Relaxed structures: amorphous SiO2/HfO2 with an oxide layer of 75% Y and 25% Yb

Each slab has the added oxide between SiO2 below and HfO2 above. Learned potentials melted, quenched and relaxed it. DFT then relaxed only its middle, for up to 12 steps.

A slab (Hf24O108Si24Y6Yb2), relaxed in r2SCAN:
164
Lattice="10.5 0 0 0 10.5 0 0 0 29" pbc="T T F"
O 7.487 4.775 5.095
O 4.785 4.361 5.205
O 6.222 2.207 5.367
O 9.976 4.324 5.529
O 2.153 3.563 5.564
O 9.567 6.902 5.56
Si 6.265 3.812 5.654
O 1.538 8.068 5.78
O 0.274 1.742 5.854
Si 8.825 5.439 5.858
O 9.984 9.557 5.949
O 6.051 10.086 5.927
O 8.296 1.01 6.021
Si 0.625 3.317 6.099
Si 3.409 4.463 6.087
O 2.889 5.972 6.109
O 4.306 8.141 6.184
Si 10.488 8.053 6.298
Si 9.77 0.587 6.442
Si 6.728 1.001 6.351
Si 2.859 7.511 6.549
Si 5.507 8.925 6.931
O 6.395 3.799 7.274
O 8.242 5.737 7.345
O 6.797 7.999 7.368
O 3.838 4.085 7.621
O 0.604 3.731 7.653
O 9.853 0.628 8.049
O 6.477 1.127 7.979
O 0.049 7.833 7.95
O 2.609 7.785 8.133
Si 7.15 6.618 8.162
O 4.895 9.647 8.249
Si 5.287 4.387 8.283
O 5.663 5.964 8.35
O 1.525 5.663 8.739
Si 1.291 7.215 8.831
O 1.72 0.852 8.857
Si 5.354 0.528 8.961
O 4.143 1.586 8.966
Si 0.899 4.253 9.154
Si 0.224 0.583 9.381
Si 2.709 1.861 9.626
O 2.151 3.358 9.688
O 7.662 6.96 9.667
O 5.339 3.788 9.765
O 10.231 4.481 10.233
O 0.201 9.746 10.295
O 10.281 1.736 10.441
O 1.219 7.496 10.408
O 5.898 0.353 10.472
O 2.757 1.42 11.171
Si 7.724 7.481 11.206
O 8.386 0.297 11.25
Si 5.565 3.807 11.341
Si 0.254 8.457 11.252
O 9.281 7.861 11.443
O 6.776 8.726 11.598
O 7.143 3.545 11.659
Si 6.888 10.344 11.659
Si 9.613 1.189 11.828
Y 9.057 4.679 11.991
O 5.091 2.39 12.108
O 4.942 4.995 12.169
O 7.448 6.293 12.249
Si 3.768 1.442 12.398
O 0.157 0.436 12.773
O 9.114 2.447 12.789
O 0.899 8.262 12.769
O 4.072 10.446 12.793
O 6.775 0.49 13.152
O 2.983 2.382 13.544
Hf 7.066 2.49 13.514
O 10.268 5.742 13.638
Yb 5.942 5.763 13.841
Y 3.167 8.884 13.908
Si 0.443 7.191 13.991
O 7.627 4.337 14.188
Y 0.826 1.614 14.403
O 4.666 7.326 14.506
O 1.884 7.063 14.708
O 5.278 2.154 14.836
Si 3.864 2.977 14.849
O 4.059 4.563 14.903
O 9.828 7.891 14.944
O 2.138 10.448 14.99
O 7.669 1.882 15.396
O 10.167 3.178 15.642
Yb 9.196 5.048 15.583
O 7.151 9.133 15.643
O 4.605 9.796 15.573
O 10.062 0.483 15.831
Hf 6.343 0.468 15.943
O 6.819 6.428 15.938
O 2.872 2.445 16.038
Hf 5.444 8.01 16.21
Hf 9.192 9.282 16.201
Y 2.799 5.869 16.305
Hf 3.131 0.531 16.585
Hf 9.107 1.96 16.838
O 0.498 5.755 16.933
O 3.643 7.642 17.152
O 7.943 0.196 17.359
O 5.069 0.727 17.485
O 8.135 4.325 17.486
O 1.678 0.214 17.746
O 4.935 5.141 17.677
O 10.132 8.743 17.838
Hf 6.837 5.952 17.919
O 5.975 7.815 18.268
O 8.494 7.043 18.451
Hf 10.463 6.572 18.604
O 9.325 2.233 18.758
O 3.64 2.513 19.091
O 1.606 7.657 19.142
Y 8.121 9.217 19.28
Hf 1.207 9.619 19.294
O 6.316 2.628 19.419
Hf 4.677 4.124 19.382
Hf 4.955 1.082 19.454
Hf 8.249 3.627 19.499
Y 3.951 7.657 19.455
O 9.817 5.09 19.819
O 6.596 5.153 19.831
O 3.222 10.105 19.845
O 3.34 5.526 19.9
O 9.975 10.214 19.978
O 6.442 10.344 19.978
O 1.273 3.792 21.553
O 4.776 3.789 21.552
O 8.271 3.791 21.55
O 1.278 9.042 21.557
O 4.771 9.04 21.551
O 8.273 9.04 21.554
O 1.273 1.07 21.749
O 8.273 1.067 21.748
O 1.274 6.32 21.748
O 4.774 6.317 21.745
O 8.274 6.319 21.748
O 4.771 1.068 21.75
Hf 3.023 5.205 22.034
Hf 6.522 5.205 22.034
Hf 10.023 5.207 22.035
Hf 3.022 10.455 22.039
Hf 6.521 10.456 22.036
Hf 10.023 10.457 22.038
Hf 1.273 2.543 23.138
Hf 4.773 2.543 23.139
Hf 8.272 2.543 23.136
Hf 1.275 7.791 23.14
Hf 4.774 7.792 23.136
Hf 8.274 7.792 23.139
O 3.024 3.838 23.51
O 6.523 3.84 23.512
O 10.02 3.839 23.509
O 3.026 9.087 23.516
O 6.52 9.089 23.51
O 10.022 9.088 23.514
O 3.021 1.396 23.565
O 6.523 1.397 23.56
O 10.022 1.398 23.563
O 3.025 6.644 23.561
O 6.524 6.646 23.56
O 10.024 6.646 23.562

A slab (Hf24O108Si24Y6Yb2), relaxed in r2SCAN:
164
Lattice="10.5 0 0 0 10.5 0 0 0 29" pbc="T T F"
O 8.751 1.072 5.103
O 0.899 1.515 5.219
O 9.747 3.645 5.31
O 7.981 8.925 5.38
O 6.188 0.344 5.58
O 3.649 1.097 5.634
O 9.071 6.394 5.587
Si 9.928 2.061 5.69
Si 7.746 10.481 5.82
O 7.373 4.471 5.959
Si 8.949 4.845 6.092
Si 2.13 1.106 6.218
Si 8.864 7.868 6.262
O 10.311 8.581 6.341
Si 5.07 1.144 6.433
O 5.533 2.681 6.599
O 1.906 10.106 6.795
Si 6.373 3.944 7.109
O 9.815 1.931 7.319
O 8.029 0.079 7.426
O 2.064 2.247 7.351
O 5.334 5.141 7.45
Si 0.784 9.171 7.478
O 9.45 4.824 7.649
O 8.181 7.773 7.747
O 4.922 0.519 7.933
O 1.421 7.861 8.163
Si 9.256 0.728 8.258
O 7.304 3.575 8.403
O 10.433 10.126 8.49
O 3.167 4.187 8.6
Si 4.35 5.271 8.719
Si 2.384 2.801 8.815
O 3.718 6.763 8.798
Si 8.425 4.652 8.907
O 7.457 5.893 9.27
Si 7.942 7.452 9.333
Si 4.759 1.097 9.42
Si 2.197 7.133 9.355
O 3.212 1.595 9.534
O 8.839 1.201 9.728
O 1.14 3.197 9.742
O 1.315 5.831 9.731
O 5.606 2.407 9.838
O 6.678 8.325 9.887
O 9.431 4.509 10.176
O 4.878 4.893 10.224
Si 0.574 4.549 10.409
O 9.116 7.473 10.418
O 5.284 10.479 10.451
O 2.22 8.159 10.632
Si 5.23 3.502 10.972
Si 5.895 9.09 11.049
Si 9.203 1.105 11.328
O 4.583 8.298 11.603
O 2.962 0.033 11.705
O 10.349 2.135 11.761
Si 3.091 8.885 11.785
O 4.034 2.723 11.854
O 6.478 3.922 11.88
O 9.646 10.152 11.866
O 0.655 4.857 12.003
O 7.804 1.542 12.076
Y 9.389 6.333 12.208
O 6.704 9.452 12.399
Si 3.414 1.367 12.57
Hf 6.591 0.694 13.279
Si 7.17 4.175 13.324
O 8.788 4.256 13.265
O 2.525 8.595 13.283
Y 0.437 9.777 13.447
O 2.123 1.669 13.51
Y 0.246 3.145 13.491
O 4.588 0.917 13.635
O 10.095 7.708 13.648
O 6.773 5.646 13.869
O 6.526 2.921 14.21
O 10.013 1.288 14.659
O 7.182 0.6 15.14
Yb 3.454 8.077 15.154
O 2.132 3.903 15.318
Y 2.81 1.708 15.644
O 4.095 5.891 15.603
O 1.752 6.669 15.645
O 5.581 8.429 15.613
Yb 6.176 6.053 15.794
Y 10.079 7.342 15.816
O 0.249 9.579 15.752
O 8.284 8.897 15.908
Si 2.596 5.301 16.032
Hf 9.083 0.344 16.095
Hf 6.383 2.301 16.11
O 2.811 9.842 16.102
O 9.045 5.53 16.432
Si 6.81 8.816 16.625
O 6.628 4.167 16.656
O 4.554 2.078 16.926
O 8.224 2.148 16.942
O 6.896 7.378 17.441
Hf 1.374 9.796 17.499
Hf 8.592 4.067 17.576
O 6.834 10.125 17.644
O 1.915 1.456 17.655
O 2.607 5.081 17.654
O 10.127 0.379 17.9
O 0.291 7.991 17.858
O 10.191 3.414 18.563
O 3.809 7.488 18.671
O 3.914 10.469 18.723
Hf 3.585 1.872 18.868
O 7.416 4.486 19.135
Hf 0.107 1.73 19.317
O 4.28 3.785 19.351
Hf 3.327 5.717 19.351
Y 7.121 7.155 19.548
O 1.632 9.324 19.56
Hf 7.228 10.396 19.646
O 8.618 9.002 19.651
Hf 0.003 7.962 19.778
Hf 3.734 9.009 19.91
O 5.785 8.977 20.04
O 5.628 1.693 20.089
O 8.772 1.271 20.176
O 1.956 1.71 20.185
O 5.35 5.934 20.249
O 1.74 6.597 20.227
O 9.092 6.562 20.226
Hf 6.06 3.852 20.272
O 0.116 5.083 21.83
O 3.608 5.075 21.828
O 7.109 5.077 21.826
O 0.108 10.332 21.825
O 3.61 10.327 21.823
O 7.114 10.326 21.824
O 0.111 2.36 22.016
O 3.611 2.353 22.02
O 7.113 2.353 22.019
O 0.113 7.609 22.019
O 3.611 7.602 22.022
O 7.113 7.603 22.02
Hf 1.859 1.242 22.306
Hf 5.361 1.24 22.307
Hf 8.863 1.24 22.309
Hf 1.861 6.49 22.314
Hf 5.361 6.489 22.311
Hf 8.863 6.492 22.31
Hf 0.112 3.826 23.411
Hf 3.61 3.825 23.411
Hf 7.112 3.824 23.409
Hf 0.112 9.078 23.409
Hf 3.612 9.076 23.408
Hf 7.113 9.076 23.409
O 1.859 2.676 23.835
O 5.362 2.676 23.834
O 8.863 2.677 23.837
O 1.862 5.119 23.79
O 5.36 5.117 23.783
O 8.859 5.118 23.781
O 1.862 7.93 23.838
O 5.362 7.927 23.834
O 8.863 7.927 23.837
O 1.86 10.37 23.778
O 5.361 10.368 23.78
O 8.86 10.369 23.784

A slab (Hf24O108Si24Y6Yb2), relaxed in r2SCAN:
164
Lattice="10.5 0 0 0 10.5 0 0 0 30" pbc="T T F"
O 8.5 3.417 5.282
O 6.526 1.433 5.8
Si 7.221 2.867 6.201
O 3.839 0.305 6.37
O 5.876 3.805 6.414
Si 9.366 3.855 6.671
Si 5.399 0.698 6.766
O 9.153 5.465 6.824
O 0.466 3.497 6.891
O 6.089 9.77 7.034
O 1.533 9.385 7.221
Si 2.679 0.043 7.518
O 3.312 3.668 7.515
O 8.234 2.994 7.554
O 7.688 7.738 7.612
O 1.906 1.447 7.75
Si 4.943 3.433 7.725
Si 1.785 3.06 7.817
Si 8.811 6.591 7.945
O 5.182 1.82 7.957
O 10.291 7.312 8.137
Si 6.584 8.789 8.202
Si 1.046 8.331 8.4
O 2.461 7.602 8.843
O 5.242 8.067 8.824
O 5.672 4.279 8.905
O 3.459 9.999 8.864
O 8.081 5.749 9.142
O 1.367 3.552 9.313
O 7.314 9.8 9.251
Si 3.756 8.474 9.396
O 0.505 9.265 9.614
Si 6.91 4.866 9.799
O 7.588 3.509 10.352
O 0.961 1.216 10.497
Si 7.586 10.357 10.712
O 9.138 0.236 10.828
Si 1.266 2.775 10.776
Si 0.195 10.335 10.757
O 6.598 1.102 10.875
O 3.952 8.385 10.983
O 6.487 5.724 11.138
Si 6.83 2.575 11.421
O 2.761 2.806 11.386
O 9.17 7.644 11.731
O 5.353 3.137 11.758
O 0.058 3.379 11.754
O 7.205 9.43 11.986
O 0.656 9.649 12.165
O 2.235 7.029 12.435
Si 3.93 2.846 12.513
Si 3.425 8.075 12.487
O 7.982 2.523 12.597
O 8.669 5.082 12.605
Si 7.101 5.607 12.644
Si 8.186 8.384 12.711
Si 9.27 3.548 12.758
Y 0.311 7.327 13.143
O 3.058 9.529 13.133
O 7.085 7.213 13.287
O 4.233 1.558 13.471
O 4.578 7.422 13.466
Si 1.578 10.142 13.465
O 3.353 3.905 13.611
O 1.436 1.194 13.684
O 6.243 4.801 13.678
O 8.938 8.78 14.075
O 9.687 3.386 14.325
Si 5.844 7.845 14.376
O 1.005 9.217 14.659
O 6.055 9.375 14.671
Y 5.792 1.022 14.887
Yb 2.544 2.294 15.046
Y 4.61 4.944 15.049
O 0.131 6.843 15.221
O 7.548 2.191 15.526
O 5.954 6.843 15.644
Si 8.729 3.344 15.659
O 4.573 2.807 15.881
Hf 9.9 8.771 15.868
O 8.126 4.781 16.025
O 3.249 6.373 16.031
O 1.758 3.821 16.256
O 8.921 10.346 16.517
Yb 1.272 5.848 16.617
O 2.233 0.858 16.749
O 9.518 2.643 16.926
O 8.827 7.585 17.043
Hf 7.436 6.293 17.133
O 5.83 0.926 17.166
O 3.656 8.93 17.208
Hf 7.99 1.259 17.418
O 5.102 4.968 17.49
Hf 4.213 6.871 17.639
Si 2.451 10.001 17.622
Hf 5.064 2.939 17.799
O 0.995 9.184 17.808
Y 0.993 2.761 18
O 6.133 7.66 18.106
O 0.152 5.124 18.201
O 7.042 3.005 18.301
Y 5.35 9.649 18.561
O 2.609 6.701 18.757
O 3.385 2.671 18.911
O 3.248 0.016 19.033
O 7.502 5.561 18.989
O 7.392 10.474 18.952
O 10.442 0.856 19.134
Hf 10.48 9.238 19.692
O 9.703 7.462 19.881
O 0.44 3.442 20.017
Hf 10.433 5.517 20.065
O 4.719 7.72 20.127
Hf 7.127 3.899 20.173
O 5.656 2.293 20.264
Hf 3.651 1.404 20.456
Y 6.751 6.96 20.5
O 8.396 2.33 20.647
O 1.665 8.852 20.593
Hf 7.121 0.811 20.678
Hf 2.883 7.293 20.681
Hf 10.407 1.818 20.883
O 5.261 10.402 20.929
O 5.679 5.076 20.963
O 8.971 10.255 21.045
O 8.724 4.963 21.052
O 1.718 5.676 21.05
O 1.83 1.211 21.16
O 0.039 3.421 22.625
O 3.536 3.413 22.627
O 7.033 3.417 22.63
O 0.037 8.671 22.626
O 3.538 8.665 22.618
O 7.037 8.669 22.622
O 0.039 0.697 22.812
O 3.539 0.692 22.82
O 7.039 0.696 22.815
O 0.036 5.948 22.823
O 3.537 5.939 22.814
O 7.039 5.944 22.817
Hf 1.784 4.829 23.109
Hf 5.287 4.824 23.108
Hf 8.788 4.831 23.11
Hf 1.788 10.079 23.104
Hf 5.289 10.078 23.104
Hf 8.789 10.08 23.105
Hf 0.039 2.164 24.207
Hf 3.538 2.162 24.211
Hf 7.039 2.162 24.21
Hf 0.038 7.418 24.211
Hf 3.538 7.412 24.202
Hf 7.038 7.415 24.205
O 1.786 1.014 24.633
O 5.291 1.015 24.632
O 8.789 1.014 24.633
O 1.784 3.456 24.583
O 5.283 3.457 24.587
O 8.79 3.456 24.581
O 1.79 6.267 24.634
O 5.288 6.266 24.628
O 8.786 6.267 24.639
O 1.79 8.708 24.577
O 5.287 8.707 24.576
O 8.787 8.709 24.578

A slab (Hf24O108Si24Y6Yb2), relaxed in r2SCAN:
164
Lattice="10.5 0 0 0 10.5 0 0 0 29" pbc="T T F"
O 8.848 3.365 5.246
O 1.021 2.878 5.266
O 9.662 0.844 5.397
O 3.728 3.622 5.432
O 8.934 8.699 5.394
O 1.872 5.429 5.453
O 8.555 5.945 5.476
O 5.6 1.878 5.734
O 6.349 4.383 5.728
Si 10.038 2.383 5.786
Si 2.183 3.877 5.862
Si 7.954 4.515 5.992
O 3.03 7.819 6.08
Si 8.817 10.15 6.128
Si 5.149 3.364 6.18
Si 9.135 7.288 6.195
O 4.617 9.996 6.249
O 7.244 10.468 6.245
Si 1.817 6.752 6.408
O 0.26 7.228 6.373
Si 5.798 0.552 6.625
Si 4.233 8.568 6.915
O 5.679 7.827 7.11
O 10.024 2.492 7.414
O 2.139 3.711 7.483
O 8.171 4.303 7.608
O 8.223 7.359 7.554
O 9.385 9.998 7.63
O 4.959 3.397 7.808
O 2.187 6.271 7.92
O 5.723 0.973 8.207
Si 6.803 7.678 8.279
Si 9.48 3.697 8.356
O 3.749 8.803 8.429
O 1.15 9.013 8.427
O 0.044 4.913 8.459
Si 1.66 4.864 8.515
Si 10.202 9.527 8.911
Si 5.469 2.396 8.958
O 6.769 9.066 9.064
Si 2.513 9.089 9.368
O 6.86 2.928 9.527
O 6.511 6.516 9.459
O 8.094 0.679 9.634
O 0.124 0.339 9.836
O 9.336 3.094 9.825
O 9.192 8.767 9.918
O 2.664 0.08 10.026
O 2.083 4.699 10.052
Si 7.807 9.675 10.142
Si 8.081 2.159 10.249
O 4.49 2.465 10.27
Si 1.365 0.726 10.746
O 2.535 8.108 10.654
O 1.505 2.298 10.928
Si 6.118 6.208 11.028
O 5.542 4.694 11.304
Si 1.812 3.816 11.37
O 4.957 7.309 11.433
Si 4.671 3.362 11.638
O 7.255 9.668 11.612
O 7.955 2.129 11.801
Si 3.491 7.84 11.94
O 3.201 3.814 12.181
O 7.224 6.516 12.182
O 1.251 0.044 12.264
O 0.597 4.301 12.342
O 3.983 9.152 12.848
O 5.164 2.392 12.868
O 2.779 6.829 12.945
Y 6.457 8.595 13.187
O 10.245 1.938 13.274
Si 10.282 3.539 13.523
Si 0.733 0.7 13.645
Y 7.21 2.076 13.671
O 8.754 3.967 13.742
Yb 4.065 0.538 13.781
Y 8.371 6.117 14.082
O 6.195 0.161 14.257
O 8.329 8.249 14.263
O 2.026 1.328 14.461
O 10.42 10.489 14.839
Y 3.275 7.168 14.944
O 5.501 7.19 14.869
O 0.535 3.721 14.973
O 10.295 6.49 15.318
O 4.044 10.284 15.739
Yb 9.767 8.626 15.786
O 6.787 2.381 15.869
O 7.297 5.259 15.878
O 1.737 8.479 15.875
Hf 0.696 1.877 16.185
O 2.78 5.433 16.169
Hf 0.818 5.213 16.435
Y 6.216 0.321 16.48
Hf 6.134 6.77 16.675
O 7.767 7.848 16.863
O 9.373 2.171 16.95
Hf 7.737 3.693 17.027
Hf 2.702 9.618 17.054
O 1.547 3.288 17.27
O 9.54 4.632 17.318
O 4.543 8.144 17.275
O 1.336 0.507 17.396
O 8.359 10.27 17.352
O 4.532 1.553 17.631
Y 3.643 3.578 17.552
O 5.278 5.032 17.584
O 10.13 8.444 17.998
O 7.135 1.946 18.597
O 0.886 5.905 18.568
Hf 8.965 1.221 18.718
Hf 8.052 8.641 18.679
O 2.472 8.528 18.817
O 6.266 9.821 18.819
O 7.58 4.656 18.889
O 6.444 7.165 18.979
Hf 9.64 4.905 19.263
Hf 4.676 8.393 19.274
Hf 5.354 1.284 19.389
Hf 0.73 7.746 19.36
Hf 5.752 5.236 19.509
O 4.561 3.293 19.685
O 9.473 2.987 19.791
O 4.164 6.525 19.919
O 9.246 6.827 19.868
O 9.06 10.076 19.86
O 4.079 10.265 19.909
O 0.134 1.396 21.485
O 5.386 1.399 21.504
O 0.134 4.891 21.488
O 5.384 4.898 21.503
O 0.134 8.397 21.486
O 5.387 8.393 21.503
O 2.858 1.395 21.691
O 8.105 1.392 21.688
O 2.86 4.892 21.694
O 8.105 4.894 21.682
O 2.861 8.397 21.693
O 8.106 8.392 21.679
Hf 3.976 3.143 21.989
Hf 9.223 3.144 21.966
Hf 3.977 6.645 21.987
Hf 9.225 6.643 21.966
Hf 3.975 10.146 21.986
Hf 9.223 10.143 21.965
Hf 1.382 1.393 23.074
Hf 6.641 1.391 23.086
Hf 1.386 4.89 23.076
Hf 6.642 4.893 23.083
Hf 1.385 8.394 23.074
Hf 6.643 8.39 23.081
O 0.091 3.142 23.441
O 0.092 6.644 23.441
O 0.09 10.149 23.44
O 2.533 3.14 23.511
O 5.347 3.147 23.463
O 7.79 3.144 23.499
O 2.532 6.643 23.503
O 5.346 6.644 23.463
O 7.79 6.643 23.497
O 2.531 10.143 23.507
O 5.346 10.146 23.458
O 7.789 10.137 23.5

A slab (Hf24O108Si24Y6Yb2), relaxed in r2SCAN:
164
Lattice="10.5 0 0 0 10.5 0 0 0 29" pbc="T T F"
O 0.058 4.29 5.023
O 0.013 8.662 5.015
O 9.067 2.102 5.132
O 8.322 10.027 5.094
O 1.52 6.485 5.266
O 8.272 7.332 5.289
O 6.614 1.457 5.413
O 2.605 4.09 5.388
O 2.578 8.879 5.355
O 8.034 4.657 5.485
Si 9.26 3.594 5.692
Si 1.286 8.006 5.743
Si 9.034 8.709 5.665
Si 8.101 0.973 5.768
Si 1.323 4.971 5.763
O 4.821 10.1 5.778
O 4.25 2.17 5.872
O 4.728 7.453 5.909
O 4.949 4.838 6.211
Si 3.943 8.838 6.205
Si 5.319 1.043 6.268
Si 3.852 3.66 6.3
Si 8.076 6.075 6.292
Si 5.199 6.271 6.915
O 6.773 6.34 7.176
O 9.481 3.463 7.309
O 9.126 8.83 7.289
O 8.233 0.871 7.391
O 1.112 4.947 7.391
O 9.29 6.03 7.374
O 1.049 8.034 7.356
O 3.565 8.89 7.784
O 5.707 0.946 7.858
O 3.523 3.583 7.861
Si 10.117 4.784 8.013
Si 10.39 8.672 8.292
O 0.338 10.245 8.279
O 4.507 6.543 8.362
Si 7.152 0.854 8.61
O 1.491 1.993 8.637
Si 3.833 7.851 9.027
Si 2.755 2.971 9.125
Si 0.677 0.811 9.395
O 7.121 2.254 9.483
O 9.902 4.815 9.617
O 7.655 10.283 9.725
O 2.622 7.069 9.828
O 10.321 8.179 9.811
O 3.706 2.004 10.007
O 2.261 4.276 9.966
O 4.768 8.687 10.048
O 9.815 1.33 10.14
Si 2.992 5.611 10.566
O 1.284 10.328 10.626
O 4.586 5.43 10.733
Si 8.644 0.433 10.873
Si 7.093 2.683 11.051
Si 0.29 9.088 11.092
O 7.889 4.075 11.243
Si 9.342 4.833 11.172
Si 4.242 1.802 11.54
Si 5.083 9.133 11.588
O 5.611 2.709 11.682
O 9.368 9.715 11.689
O 4.631 0.209 11.763
O 7.872 1.455 11.844
O 9.235 6.322 11.859
O 10.454 4.128 12.146
O 2.53 5.777 12.13
O 6.563 8.731 12.06
O 0.919 8.273 12.291
O 4.077 8.238 12.533
O 3.12 2.286 12.552
Y 4.791 6.085 12.685
Yb 0.668 6.216 13.038
Yb 1.224 2.77 13.294
Y 8.088 7.857 13.306
Y 2.438 9.281 13.614
O 6.767 6.196 13.799
O 1.246 0.588 13.901
O 1.357 4.638 14.461
O 4.534 4.722 14.571
O 9.679 6.765 14.746
O 1.753 7.462 14.711
O 10.206 2.482 14.903
O 4.17 9.581 15.036
O 6.831 8.732 15.189
O 9.536 9.591 15.311
Hf 6.104 5.377 15.454
Y 9.98 4.518 15.626
O 4.79 7.046 15.62
Hf 0.303 0.754 15.68
Y 2.779 5.734 15.699
Si 5.297 8.582 15.687
O 7.79 4.348 16.101
Hf 0.195 7.99 16.071
O 1.572 9.583 16.304
O 2.118 1.656 16.458
Hf 3.422 0.107 16.686
O 4.879 1.48 16.721
Y 7.944 9.783 16.871
O 0.731 6.327 17.091
O 5.25 9.152 17.225
O 9.448 0.829 17.363
O 0.558 3.816 17.395
O 3.17 4.717 17.54
O 5.857 5.276 17.531
O 9.333 8.439 17.772
Hf 2.165 2.871 18.105
Hf 7.581 4.205 18.113
O 7.27 2.201 18.2
O 8.738 5.886 18.462
O 3.746 0.079 18.625
Hf 5.355 1.626 18.587
Hf 0.189 5.318 18.859
O 1.076 1.468 19.019
Hf 4.458 5.165 18.975
O 6.811 8.098 19.077
Hf 9.519 1.706 19.161
O 4.028 2.988 19.169
O 9.307 3.623 19.183
O 4.054 7.089 19.175
Hf 4.871 8.893 19.328
Hf 8.624 7.617 19.515
O 6.08 0.114 19.691
O 6.322 4.215 19.705
O 1.743 4.26 19.747
O 0.323 7.111 19.892
O 8.228 1.283 20.758
O 3.132 9.52 21.011
O 0.125 1.834 21.095
O 10.345 5.085 21.203
O 8.106 6.195 21.198
O 4.69 5.409 21.315
O 8.278 9.026 21.254
O 5.594 8.783 21.396
Hf 1.483 0.232 21.596
Hf 1.197 3.578 21.56
Hf 6.181 3.89 21.581
Hf 6.623 0.129 21.663
O 5.486 1.969 21.736
Hf 1.089 6.84 21.818
O 0.631 8.808 21.932
O 2.51 2.128 22.087
Hf 6.761 7.312 22.343
Hf 9.181 1.814 22.506
O 7.814 3.309 22.628
O 2.125 5.035 22.567
Hf 8.97 5.122 22.723
Hf 3.969 8.949 22.799
O 6.691 5.385 23.03
O 2.672 7.362 23.025
Hf 9.354 9.092 22.965
O 0.002 0.364 23.116
O 10.277 3.502 23.149
Hf 3.979 5.622 23.13
O 8.003 0.27 23.172
Hf 4.096 1.719 23.169
O 10.053 6.782 23.209
O 2.774 0.011 23.329
O 5.287 0.03 23.289
O 4.427 3.669 23.644
O 5.058 7.335 23.562
O 7.82 8.07 23.736

A slab (Hf24O108Si24Y6Yb2), relaxed in r2SCAN:
164
Lattice="10.5 0 0 0 10.5 0 0 0 29" pbc="T T F"
O 4.976 3.59 5.172
O 7.311 4.863 5.224
O 5.118 6.359 5.233
O 6.064 8.851 5.285
O 5.819 0.955 5.374
O 8.28 0.032 5.505
O 8.697 2.614 5.479
O 0.345 1.408 5.551
O 3.318 1.573 5.651
Si 5.746 4.946 5.689
Si 4.845 2.131 5.924
O 3.46 8.271 5.888
Si 6.719 10.214 5.909
Si 8.514 4.124 6.036
O 9.864 5.05 5.982
Si 5.002 7.804 5.962
Si 9.296 1.217 6.055
Si 1.825 1.175 6.229
O 1.703 10.051 6.234
O 1.164 7.209 6.44
Si 2.095 8.552 6.714
Si 0.31 5.913 7.014
O 5.679 4.941 7.322
O 5.481 2.404 7.434
O 1.847 2.175 7.517
O 7.958 3.794 7.533
O 6.62 9.999 7.547
O 5.318 7.782 7.562
O 9.252 0.925 7.684
O 1.253 4.799 7.746
Si 6.4 3.652 8.005
O 9.771 6.56 8.039
O 2.117 8.838 8.313
Si 1.799 3.466 8.495
Si 5.643 9.071 8.496
O 8.858 8.914 8.713
O 4.357 10.012 8.814
Si 9.192 10.495 8.991
Si 9.445 7.502 9.322
O 3.11 3.484 9.438
Si 3.149 9.116 9.517
O 0.524 3.388 9.587
O 6.276 3.551 9.601
O 0.107 0.364 9.694
O 6.4 8.809 9.915
O 8.175 6.745 10.007
O 8.013 0.43 10.084
O 3.576 7.696 10.137
O 0.117 7.703 10.449
O 8.668 3.013 10.559
O 2.365 9.913 10.655
Si 7.146 3.497 10.935
Si 10.156 3.699 10.906
Si 6.869 10.011 10.889
Si 1.145 0.4 10.959
O 1.913 1.804 11.143
Si 2.878 3.1 11.053
O 5.509 0.332 11.207
O 9.855 5.256 11.249
Y 2.105 6.709 11.251
Si 8.38 6.041 11.45
O 2.188 4.455 11.63
O 4.273 2.63 11.725
O 7.218 4.919 11.659
O 6.747 2.362 12.041
O 0.143 0.054 12.189
Yb 8.94 1.373 12.246
Si 5.304 1.528 12.307
O 10.394 2.988 12.345
O 7.678 9.814 12.296
O 8.413 7.041 12.653
O 1.782 8.381 12.782
Y 9.989 8.435 12.847
O 3.139 6.308 13.484
O 5.24 0.822 13.762
Y 1.252 4.325 13.847
O 0.561 6.577 13.972
Si 1.984 7.347 14.018
O 2.97 3.117 14.127
O 8.291 1.532 14.177
Y 6.973 10.03 14.487
O 9.204 9.166 14.735
Yb 4.445 6.517 15.269
O 10.229 3.845 15.419
O 2.561 7.984 15.394
O 5.696 8.352 15.473
Hf 9.031 2.38 15.815
O 5.122 4.631 15.839
Y 3.551 9.977 15.822
O 10.43 0.786 15.935
O 2.14 4.856 15.938
Hf 3.448 3.317 15.963
Si 9.398 10.025 16.081
O 2.72 1.382 16.222
O 7.92 0.128 16.402
O 7.692 3.157 17.032
Hf 0.657 4.53 17.422
O 4.426 6.774 17.377
O 9.882 9.302 17.428
O 4.887 2.735 17.479
O 9.916 6.153 17.463
O 4.807 9.719 17.535
O 2.105 9.769 17.514
O 10.161 2.629 17.636
Hf 6.203 4.326 17.632
O 7.007 6.212 17.587
Hf 1.26 1.196 17.735
Hf 6.023 8.049 17.694
O 2.194 3.114 17.939
Y 0.986 7.818 17.926
O 1.928 5.791 18.384
O 7.668 8.271 18.829
Hf 8.675 6.248 19.015
Hf 8.755 2.76 19.139
Hf 3.592 9.801 19.148
O 7.803 1.022 19.173
Hf 3.845 2.535 19.15
Hf 3.602 6.394 19.17
Hf 8.858 9.883 19.183
O 2.496 1.007 19.293
O 7.57 4.408 19.27
O 4.741 4.528 19.395
O 2.539 8.079 19.43
O 10.364 0.848 19.473
O 10.155 4.473 19.473
O 5.072 7.979 19.544
O 10.092 7.907 19.612
O 4.936 0.943 19.655
O 3.811 2.727 21.212
O 9.062 2.723 21.211
O 3.813 6.22 21.206
O 9.061 6.225 21.206
O 3.811 9.736 21.204
O 9.059 9.735 21.202
O 1.086 2.725 21.41
O 6.337 2.722 21.4
O 1.083 6.222 21.403
O 6.335 6.218 21.407
O 1.084 9.726 21.4
O 6.333 9.721 21.404
Hf 5.218 0.972 21.692
Hf 10.468 0.975 21.695
Hf 5.218 4.468 21.697
Hf 10.47 4.471 21.698
Hf 5.224 7.97 21.694
Hf 10.471 7.975 21.69
Hf 2.555 2.723 22.797
Hf 7.801 2.719 22.793
Hf 2.556 6.222 22.789
Hf 7.806 6.219 22.792
Hf 2.555 9.727 22.787
Hf 7.806 9.723 22.789
O 1.402 0.972 23.221
O 3.844 0.975 23.166
O 6.651 0.972 23.218
O 9.093 0.971 23.167
O 1.405 4.476 23.224
O 3.846 4.474 23.17
O 6.654 4.467 23.222
O 9.094 4.474 23.166
O 1.409 7.974 23.212
O 3.848 7.976 23.159
O 6.659 7.97 23.218
O 9.098 7.976 23.159
